Relaxed structures from a DFT study of rutile TiO2 with 1 Hf for Ti in 8 formula units; (110) film clamped to the lattice of MoO2

They can include metastable forms, forms that only their symmetry keeps from distorting, and reference structures, such as a clean host or a free molecule. Many lattices were held, and may come from another functional. Learned potentials proposed many of the starting structures, and made any amorphous part.

A crystal, started in the rutile structure (HfTi7O16), relaxed in PBEsol while clamped as a (110) film:
{"group": "Cm", "cell": {"a": 13.059, "b": 6.629, "c": 6.892, "beta": 121.84}, "sites": [["Hf", "2a", 0.376, 0.5, 0.3616], ["O", "2a", 0.1228, 0, 0.31], ["O", "2a", 0.1256, 0.5, 0.4344], ["O", "2a", 0.1269, 0, 0.9325], ["O", "2a", 0.1304, 0.5, 0.8239], ["O", "2a", 0.3732, 0, 0.563], ["O", "2a", 0.3737, 0.5, 0.6746], ["O", "2a", 0.3777, 0.5, 0.0626], ["O", "2a", 0.3779, 0, 0.187], ["O", "4b", 0.0121, 0.2019, 0.5099], ["O", "4b", 0.2404, 0.2976, 0.2415], ["O", "4b", 0.2534, 0.196, 0.7505], ["O", "4b", 0.498, 0.1954, 0.9979], ["Ti", "2a", 0.0008, 0, 0.9726], ["Ti", "2a", 0.002, 0.5, 0.5299], ["Ti", "2a", 0.121, 0.5, 0.1622], ["Ti", "2a", 0.1318, 0, 0.5856], ["Ti", "2a", 0.2501, 0, 0.245], ["Ti", "2a", 0.251, 0.5, 0.7578], ["Ti", "2a", 0.3749, 0, 0.9119]]}

A crystal, started in the rutile structure (HfTi7O16), relaxed in r2SCAN+rVV10 while clamped as a (110) film:
{"group": "Cm", "cell": {"a": 13.082, "b": 6.619, "c": 6.888, "beta": 121.76}, "sites": [["Hf", "2a", 0.3758, 0.5, 0.3893], ["O", "2a", 0.1229, 0, 0.9353], ["O", "2a", 0.1256, 0.5, 0.8173], ["O", "2a", 0.1265, 0, 0.3215], ["O", "2a", 0.13, 0.5, 0.436], ["O", "2a", 0.3733, 0, 0.1834], ["O", "2a", 0.3736, 0.5, 0.0725], ["O", "2a", 0.3773, 0.5, 0.6922], ["O", "2a", 0.3774, 0, 0.5687], ["O", "4b", 0.0115, 0.202, 0.514], ["O", "4b", 0.2406, 0.2976, 0.2396], ["O", "4b", 0.2531, 0.1959, 0.756], ["O", "4b", 0.498, 0.1954, 0.9979], ["Ti", "2a", 0.0006, 0, 0.0287], ["Ti", "2a", 0.0018, 0.5, 0.4738], ["Ti", "2a", 0.121, 0.5, 0.0806], ["Ti", "2a", 0.1313, 0, 0.6764], ["Ti", "2a", 0.2498, 0, 0.2551], ["Ti", "2a", 0.2508, 0.5, 0.7433], ["Ti", "2a", 0.3748, 0, 0.839]]}

A crystal, started in the rutile structure (HfTi7O16), relaxed in LDA while clamped as a (110) film:
{"group": "Cm", "cell": {"a": 12.975, "b": 6.571, "c": 6.832, "beta": 121.77}, "sites": [["Hf", "2a", 0.376, 0.5, 0.3615], ["O", "2a", 0.1227, 0, 0.3104], ["O", "2a", 0.1252, 0.5, 0.4339], ["O", "2a", 0.1273, 0, 0.9307], ["O", "2a", 0.1305, 0.5, 0.8262], ["O", "2a", 0.3729, 0, 0.5651], ["O", "2a", 0.3733, 0.5, 0.6738], ["O", "2a", 0.3782, 0.5, 0.0629], ["O", "2a", 0.3783, 0, 0.1871], ["O", "4b", 0.0122, 0.2027, 0.5108], ["O", "4b", 0.2403, 0.297, 0.2413], ["O", "4b", 0.2534, 0.1968, 0.7508], ["O", "4b", 0.4981, 0.1962, 0.997], ["Ti", "2a", 0.001, 0, 0.9732], ["Ti", "2a", 0.0019, 0.5, 0.5306], ["Ti", "2a", 0.1209, 0.5, 0.1601], ["Ti", "2a", 0.1317, 0, 0.5879], ["Ti", "2a", 0.2502, 0, 0.2447], ["Ti", "2a", 0.2507, 0.5, 0.7569], ["Ti", "2a", 0.375, 0, 0.9094]]}
